Relaxed surfaces of Al2WN4 (R-3)

Miller indices refer to the conventional cell with roughly a = 14.1 Å, c = 9.4 Å. A slab's termination, or an adsorbate's site, needn't be the most stable one. Unless it was free, the lattice is the bulk crystal's, which may come from another functional.

A (10-10) slab (36 Al, 72 N and 18 W atoms), relaxed in r2SCAN:
126
Lattice="9.4791 0 0 0 14.1336 0 0 0 27.0132" pbc="T T F"
N 3.975 1.908 7.441
N 3.677 12.273 7.686
N 9.125 2.239 7.841
Al 3.869 0.137 8.01
W 4.018 3.313 8.499
Al 0.737 3.663 8.53
N 2.431 4.385 8.541
Al 7.482 3.293 8.592
N 5.72 4.162 8.632
N 8.704 4.692 8.683
N 2.084 0.058 8.75
N 5.457 13.737 8.799
N 8.633 9.379 8.93
W 4.934 11.722 8.906
W 0.479 1.047 9.041
N 2.407 9.149 9.017
N 5.406 9.694 8.961
Al 2.317 12.367 9.121
Al 8.615 11.108 9.257
Al 7.045 8.816 9.631
Al 7.01 13.619 9.603
N 8.696 0.036 9.714
N 4.029 6.781 9.722
Al 0.725 8.737 9.658
W 3.94 8.693 9.75
N 7.077 6.906 9.81
Al 2.425 5.838 9.858
Al 5.587 5.778 9.853
N 0.806 6.836 9.867
N 0.779 11.678 9.886
N 7.021 11.815 9.877
W 8.674 5.941 10.025
N 3.943 2.533 10.289
N 7.212 2.534 10.302
N 0.82 2.557 10.268
N 3.744 11.833 10.257
Al 2.363 2.955 11.231
W 5.596 2.962 11.157
Al 8.748 2.989 11.292
N 2.375 4.81 11.452
N 5.576 4.778 11.477
N 8.665 4.831 11.535
N 0.761 9.345 11.484
N 7.028 9.322 11.482
N 3.895 9.25 11.554
W 0.786 11.164 11.697
Al 7.036 11.165 11.682
Al 3.889 11.049 11.915
N 8.655 11.729 12.485
N 2.294 11.713 12.631
N 5.504 11.696 12.606
N 5.554 2.17 12.822
N 2.378 2.159 12.91
N 8.711 2.168 12.953
Al 0.803 8.267 12.974
W 7.096 8.296 13.007
N 2.367 7.244 13.092
N 8.677 7.3 13.059
Al 3.955 8.254 13.079
W 2.353 5.416 13.206
Al 5.528 5.42 13.228
N 5.548 7.27 13.157
Al 8.666 5.446 13.271
Al 3.973 1.621 13.742
Al 7.111 1.647 13.785
W 0.807 1.651 13.807
Al 8.684 12.946 13.934
N 7.091 13.931 13.856
N 0.793 13.957 13.921
Al 2.357 12.933 14.039
W 5.543 12.904 14.006
N 3.962 13.901 13.954
N 0.781 4.908 14.103
N 3.928 4.898 14.06
N 7.085 4.896 14.192
N 0.866 9.488 14.382
N 7.135 9.504 14.407
N 3.984 9.471 14.529
Al 8.75 10.151 15.098
W 2.373 10.036 15.316
Al 5.603 10.035 15.331
N 3.974 2.236 15.478
N 7.062 2.289 15.536
N 2.398 11.855 15.529
N 5.61 11.879 15.531
N 8.743 11.951 15.46
N 0.785 2.257 15.561
Al 3.891 4.078 15.721
Al 0.797 4.112 15.783
W 7.043 4.105 15.857
N 2.34 4.51 16.745
N 5.427 4.533 16.711
N 8.696 4.533 16.724
N 8.895 9.368 16.756
W 3.965 1.126 16.989
N 2.353 0.231 17.147
N 5.617 9.386 17.136
N 2.381 9.522 17.127
N 5.562 0.161 17.203
Al 0.735 1.229 17.155
Al 7.052 1.288 17.16
N 8.61 0.286 17.291
N 3.942 7.03 17.299
W 8.699 12.508 17.264
Al 5.628 7.582 17.41
Al 5.594 12.385 17.382
Al 2.434 12.464 17.355
Al 4.024 10.092 17.756
Al 0.843 8.833 17.892
W 2.681 6.02 17.972
N 0.753 12.051 17.997
W 7.705 9.479 18.107
N 7.233 11.506 18.052
N 4.006 11.821 18.083
N 7.182 7.463 18.214
N 3.935 2.375 18.331
N 1.076 7.009 18.263
N 6.919 2.905 18.381
Al 5.157 3.773 18.421
N 0.729 2.682 18.472
Al 2.422 3.404 18.484
W 8.621 3.754 18.514
Al 8.77 6.929 19.003
N 3.514 4.828 19.172
N 8.962 8.927 19.327
N 8.664 5.158 19.572

A (10-10) slab (36 Al, 72 N and 18 W atoms), relaxed in r2SCAN with the first 66 atoms held:
126
Lattice="9.4791 0 0 0 14.1336 0 0 0 28.8329" pbc="T T F"
N 2.359 0.228 11.846
N 5.524 0.214 11.818
W 0.79 1.23 11.835
Al 3.947 1.235 11.806
Al 7.111 1.227 11.812
N 2.383 9.171 11.811
N 5.519 9.179 11.819
N 8.684 9.21 11.821
N 8.703 0.225 11.857
Al 2.372 12.491 12.041
W 5.529 12.513 12.06
Al 8.688 12.491 12.052
Al 0.791 8.709 12.701
W 3.95 8.687 12.693
Al 7.107 8.709 12.711
Al 2.368 5.84 12.941
Al 5.532 5.831 12.946
W 8.689 5.836 12.918
N 0.776 6.842 12.896
N 7.12 6.839 12.907
N 3.955 6.852 12.935
N 0.795 11.99 12.932
N 3.96 12.022 12.934
N 7.096 12.029 12.942
N 3.96 2.34 13.329
N 7.096 2.329 13.332
N 0.795 2.358 13.303
Al 2.372 2.878 14.181
W 5.529 2.851 14.191
Al 8.688 2.869 14.176
N 2.371 4.724 14.427
N 5.531 4.696 14.422
N 8.69 4.714 14.4
N 0.789 9.438 14.41
N 3.948 9.409 14.406
N 7.108 9.42 14.433
W 0.79 11.282 14.642
Al 3.947 11.256 14.651
Al 7.111 11.265 14.656
N 2.359 11.794 15.504
N 5.524 11.776 15.53
N 8.703 11.804 15.501
N 2.359 2.112 15.899
N 5.524 2.143 15.901
N 8.703 2.104 15.891
N 2.365 7.281 15.898
N 5.543 7.292 15.937
N 8.679 7.295 15.926
Al 0.788 8.302 15.886
Al 3.951 8.293 15.892
W 7.11 8.297 15.915
W 2.369 5.446 16.14
Al 5.528 5.425 16.132
Al 8.691 5.424 16.122
W 0.79 1.621 16.773
Al 3.947 1.643 16.791
Al 7.111 1.642 16.781
N 7.114 4.924 17.012
N 0.8 4.955 17.014
N 3.936 4.963 17.022
Al 2.372 12.898 17.026
W 5.529 12.903 16.998
Al 8.688 12.907 17.021
N 0.795 13.919 17.015
N 3.96 13.905 16.987
N 7.096 13.908 16.976
N 2.777 11.951 7.564
N 5.761 2.302 7.676
N 8.721 2.316 7.752
W 7.193 1.727 8.536
Al 0.522 1.554 8.69
Al 4.272 2.149 8.695
N 3.687 4.076 8.679
N 0.749 13.908 8.666
N 7.12 13.915 8.704
N 3.962 0.215 8.837
W 2.501 13.032 8.833
Al 8.684 13.092 9.094
Al 5.451 13.356 9.113
N 0.733 9.402 9.24
N 7.137 9.444 9.205
W 8.681 9.897 10.062
Al 2.024 10.109 10.22
Al 5.878 10.098 10.239
N 0.898 2.344 10.316
N 8.678 11.804 10.342
N 5.457 11.879 10.282
N 7.16 2.349 10.369
W 3.889 4.22 10.421
N 2.473 11.827 10.357
N 4.133 2.416 10.534
Al 7.027 4.041 10.893
Al 0.797 4.059 10.877
N 5.528 4.937 11.272
N 8.665 4.733 11.397
N 2.314 4.829 11.379
N 7.134 9.4 17.436
N 4.006 9.305 17.454
N 0.791 9.197 17.561
Al 8.771 10.093 17.94
Al 5.522 10.074 17.956
N 2.186 11.717 18.299
W 2.43 9.913 18.412
N 3.847 2.307 18.476
N 7.121 2.329 18.491
N 5.422 11.789 18.517
N 8.639 11.784 18.464
N 0.863 2.254 18.551
Al 0.441 4.036 18.594
Al 4.296 4.025 18.613
W 7.117 4.237 18.77
N 5.586 4.731 19.592
N 8.661 4.69 19.628
Al 0.868 0.778 19.72
Al 7.114 1.041 19.739
W 3.818 1.101 20
N 2.357 13.918 19.996
N 8.679 0.218 20.129
Al 2.047 11.984 20.138
Al 5.798 12.579 20.143
N 5.571 0.225 20.167
N 2.633 10.058 20.154
W 8.606 12.407 20.297
N 7.078 11.818 21.081
N 0.558 11.832 21.157
N 3.542 2.182 21.269

A (11-20) slab (24 Al, 48 N and 12 W atoms), relaxed in r2SCAN:
84
Lattice="8.7504 0 0 3.4228 8.8396 0 0 0 29.3023" pbc="T T F"
N 2.263 1.771 7.797
N 3.265 4.628 7.762
N 8.342 0.642 7.893
Al 1.332 0.6 8.781
W 2.774 3.174 8.762
Al 3.734 5.787 8.979
W 7.53 1.195 9.348
N 7.173 3.1 9.653
N 5.95 0.157 9.794
N 8.228 6.094 9.824
N 6.265 8.463 9.756
N 4.163 2.594 9.917
N 5.286 5.52 9.901
N 1.456 3.729 10.042
Al 8.502 4.256 10.049
Al 9.63 7.25 9.986
N 2.637 6.714 10.086
Al 4.289 0.82 10.316
N 9.067 0.829 10.333
Al 5.558 3.67 10.338
W 6.566 6.759 10.382
Al 1.671 3.592 11.839
W 2.746 6.575 11.952
Al 0.435 0.702 12.102
N 4.438 0.766 12.236
N 8.65 4.276 12.228
N 5.693 3.685 12.262
N 6.758 6.711 12.25
N 9.759 7.204 12.293
N 2.937 4.825 12.517
N 7.492 1.312 12.596
N 1.762 1.901 12.638
N 4 7.738 12.64
Al 6.068 0.165 12.878
W 7.295 3.111 12.932
Al 8.364 6.041 12.876
W 3.25 1.3 13.546
Al 4.416 4.203 13.505
Al 5.544 7.173 13.563
N 5.029 5.636 14.532
N 6.178 8.652 14.545
N 3.889 2.747 14.559
N 8.285 6.092 14.744
N 5.996 0.188 14.757
N 7.144 3.204 14.77
Al 6.629 1.667 15.739
Al 7.757 4.636 15.798
W 8.923 7.539 15.756
Al 3.809 2.798 16.426
W 4.878 5.729 16.37
Al 6.106 8.674 16.424
N 8.173 1.102 16.662
N 10.411 6.939 16.664
N 4.682 7.527 16.707
N 9.236 4.015 16.785
N 2.414 1.636 17.01
N 6.48 5.155 17.041
N 5.416 2.128 17.052
N 3.523 4.564 17.074
N 7.735 8.074 17.066
Al 11.738 8.137 17.2
W 9.428 2.265 17.35
Al 10.503 5.247 17.463
W 5.608 2.08 18.92
Al 6.615 5.17 18.964
N 3.107 8.011 18.97
Al 7.884 8.02 18.986
N 9.537 2.125 19.216
Al 2.543 1.59 19.316
Al 3.671 4.584 19.254
N 10.718 5.11 19.26
N 6.887 3.32 19.402
N 8.011 6.245 19.385
N 5.908 0.376 19.546
N 3.945 2.746 19.478
N 6.223 8.682 19.509
N 5 5.74 19.65
W 4.644 7.645 19.954
Al 8.439 3.053 20.323
W 9.399 5.665 20.541
Al 10.841 8.24 20.521
N 3.831 8.198 21.409
N 8.908 4.212 21.54
N 9.91 7.068 21.505

A (21-31) slab (36 Al, 72 N and 18 W atoms), relaxed in r2SCAN:
126
Lattice="8.7504 0 0 0.7591 15.025 0 0 0 26.9017" pbc="T T F"
N 2.031 1.951 7.408
N 2.781 7.715 7.586
N 8.674 12.874 7.68
N 8.283 3.334 7.846
N 5.652 8.322 7.79
Al 1.203 14.086 7.946
N 5.048 2.746 8.144
Al 2.224 6.149 8.094
Al 3.603 1.694 8.155
N 2.815 13.206 8.25
Al 7.012 9.302 8.332
N 8.692 8.681 8.374
W 0.709 2.212 8.623
W 4.078 8.456 8.63
Al 7.924 4.792 8.748
Al 2.461 11.43 8.7
N 3.172 4.855 8.879
N 0.054 0.454 9
N 3.814 10.337 9.032
N 6.754 10.93 9.089
N 0.656 5.886 9.164
W 8.195 12.131 9.244
W 4.832 4.063 9.303
N 6.324 5.266 9.433
N 3.513 0.623 9.636
N 1.007 11.211 9.717
W 8.923 7.707 9.828
W 3.573 13.941 9.831
Al 5.18 11.055 10.077
Al 1.901 4.711 10.234
N 1.194 3.035 10.304
N 4.288 7.491 10.258
N 4.927 12.893 10.498
N 7.943 13.462 10.548
Al 5.898 6.668 10.633
Al 9.3 14.749 10.692
N 7.321 7.889 10.786
N 1.515 8.481 10.854
N 4.524 3.273 10.974
N 2.207 13.897 11.082
Al 3.987 1.502 11.226
Al 1.264 10.273 11.287
Al 2.953 7.465 11.534
Al 6.354 13.653 11.513
N 5.413 10.134 11.69
N 2.334 5.689 11.755
N 5.374 0.456 11.921
N 8.319 1.06 11.97
Al 0.981 2.294 12.006
Al 7.012 9.236 12.073
N 8.421 10.469 12.248
N 2.659 11.087 12.243
N 2.567 1.415 12.423
N 5.688 5.881 12.352
Al 5.086 4.108 12.552
Al 2.399 12.905 12.655
W 6.734 1.26 12.896
W 4.044 10.078 12.955
N 3.47 8.317 13.139
N 6.563 12.705 13.104
N 6.486 3.075 13.25
N 0.72 3.677 13.282
W 2.105 4.915 13.426
W 8.164 11.84 13.476
N 0.798 13.078 13.62
N 3.783 13.68 13.651
N 3.705 4.05 13.797
N 6.799 8.438 13.762
W 6.224 6.676 13.946
W 2.775 0.47 14.006
Al 7.869 3.85 14.247
Al 5.182 12.647 14.35
N 6.942 0.315 14.479
N 4.58 10.874 14.55
N 7.61 5.668 14.659
N 1.847 6.286 14.654
Al 3.257 7.519 14.828
N 1.191 0.67 14.932
Al 9.287 14.461 14.896
N 4.136 1.274 14.98
N 7.935 11.066 15.147
N 4.856 6.621 15.212
Al 3.914 3.102 15.389
Al 7.316 9.29 15.368
Al 9.004 6.482 15.615
Al 5.522 0.227 15.676
N 8.062 2.858 15.82
N 5.744 13.481 15.928
N 8.753 8.274 16.047
N 2.947 8.866 16.116
Al 0.969 2.006 16.21
Al 4.37 10.087 16.269
N 2.326 3.293 16.354
N 5.341 3.862 16.404
N 5.981 9.264 16.644
N 9.074 13.72 16.597
Al 8.368 12.044 16.668
Al 5.089 5.7 16.825
W 6.695 2.814 17.071
W 1.346 9.048 17.074
N 0.511 5.544 17.184
N 5.996 1.107 17.265
N 3.945 11.489 17.469
W 5.437 12.692 17.598
W 2.073 4.624 17.658
N 0.862 10.869 17.738
N 3.515 5.825 17.813
N 0.705 1.276 17.902
N 6.454 6.418 17.87
N 7.096 11.9 18.022
Al 7.807 5.325 18.202
Al 2.345 11.963 18.154
W 6.19 8.299 18.272
W 0.809 14.543 18.278
N 1.576 8.074 18.528
Al 3.256 7.453 18.57
Al 5.906 0.036 18.747
N 7.454 3.549 18.652
Al 8.045 10.606 18.808
N 5.22 14.009 18.758
Al 0.315 2.668 18.956
N 4.617 8.433 19.112
N 1.986 13.421 19.056
N 1.595 3.881 19.221
N 7.488 9.04 19.315
N 8.237 14.804 19.494

A (3-1-21) slab (36 Al, 72 N and 18 W atoms), relaxed in r2SCAN with the first 56 atoms held:
126
Lattice="8.7504 0 0 -0.7591 15.025 0 0 0 27.8603" pbc="T T F"
N 2.71 4.505 11.528
N 8.475 5.078 11.492
Al 3.178 12.387 11.55
N 5.737 9.768 11.707
Al 0.209 11.178 11.733
N 2.642 14.181 11.736
Al 7.1 8.473 11.785
Al 4.314 5.398 11.918
Al 2.455 2.694 11.969
N 5.677 4.104 11.996
N -0.737 14.716 11.967
Al 8.236 1.484 12.153
N 2.939 8.794 12.211
N -0.046 9.367 12.175
N 0.862 2.49 12.904
Al 4.326 9.79 12.944
N 3.848 1.904 12.958
N 6.858 7.13 13.08
W 1.342 8.586 13.139
N 3.758 11.573 13.141
Al 8.247 5.867 13.164
W 5.441 2.786 13.29
N 0.385 12.131 13.342
Al 3.587 0.087 13.359
N 6.812 1.529 13.381
N 1.094 6.785 13.542
W -0.16 13.9 13.538
N 4.105 6.197 13.583
W 5.487 7.196 14.322
N 4.234 14.31 14.318
N 1.223 14.899 14.278
N 8.025 4.542 14.48
Al 2.499 5.983 14.502
N 4.942 8.965 14.519
W 0.646 3.285 14.57
Al 6.59 0.204 14.697
N 1.569 9.522 14.72
W 3.986 12.51 14.721
N 7.22 13.966 14.78
N 2.239 4.167 14.903
Al 1.002 11.306 14.916
N 5.225 3.581 14.956
N 2.389 12.302 15.65
Al 6.601 4.586 15.707
N 5.374 11.729 15.685
Al 1.772 0.672 15.943
N 0.41 1.967 15.864
Al 3.632 3.377 15.891
N 6.064 6.38 15.893
N 2.686 6.915 16.125
Al 5.119 9.918 16.127
Al 6.978 12.623 16.075
N -0.41 11.328 16.154
N 3.377 1.566 16.333
Al 2.149 8.709 16.31
N 6.362 0.993 16.368
N 5.436 7.385 7.809
N 2.544 11.75 7.822
Al 1.239 12.961 7.872
N 8.238 1.732 7.997
N -0.478 12.586 7.972
Al 5.021 9.023 8.31
Al 7.897 10.91 8.396
N 0.485 9.684 8.708
N 6.164 10.39 8.665
W 6.951 1.364 9.114
N 1.024 4.245 9.109
W 2.135 10.554 9.1
N 1.204 14.264 9.143
N 6.426 4.815 9.187
Al 0.644 2.518 9.334
N 3.518 9.312 9.286
N 4.814 0.536 9.377
W 5.944 6.558 9.353
Al 0.202 8.1 9.58
Al -0.615 13.552 9.601
N 6.636 14.647 9.558
Al 4.965 14.082 9.936
N 1.606 7.112 10.076
N 7.309 7.708 10.116
W 3.081 0.232 10.177
N 2.08 1.763 10.368
W 5.968 11.075 10.42
N 4.664 12.409 10.444
N 7.758 2.328 10.54
W 1.314 5.265 10.53
N 4.569 6.712 10.633
Al 3.197 7.931 10.551
N 7.626 11.868 10.578
Al 7.074 4.161 10.744
N 1.806 11.422 10.741
Al 7.763 1.91 17.116
N 3.522 9.674 17.12
N 0.758 14.383 17.227
W 4.773 0.806 17.331
N 7.079 3.743 17.32
N 6.452 9.227 17.282
Al 2.13 13.165 17.309
N 0.664 8.687 17.416
W 8.11 10.021 17.441
N 4.006 4.308 17.493
W 3.006 5.839 17.683
N 6.769 13.388 17.744
N 3.722 13.984 17.784
Al 0.363 7.014 17.924
N 7.442 6.449 18.303
Al 5.943 7.544 18.259
Al 5.125 12.996 18.28
Al 5.443 3.553 18.526
N 1.273 5.535 18.484
W -0.617 14.538 18.507
N 1.809 11.784 18.574
N 8.411 1.256 18.674
W 7.886 4.707 18.747
N 4.124 6.832 18.717
N 5.062 1.826 18.752
W 3.192 10.542 18.76
N 7.914 10.705 19.195
N 4.843 11.412 19.152
Al 6.181 10.185 19.464
Al 0.307 12.073 19.55
N 6.599 4.339 19.863
N 5.806 8.51 19.889
Al 4.089 8.134 19.988
N 2.784 9.346 20.038
N -0.109 13.711 20.051
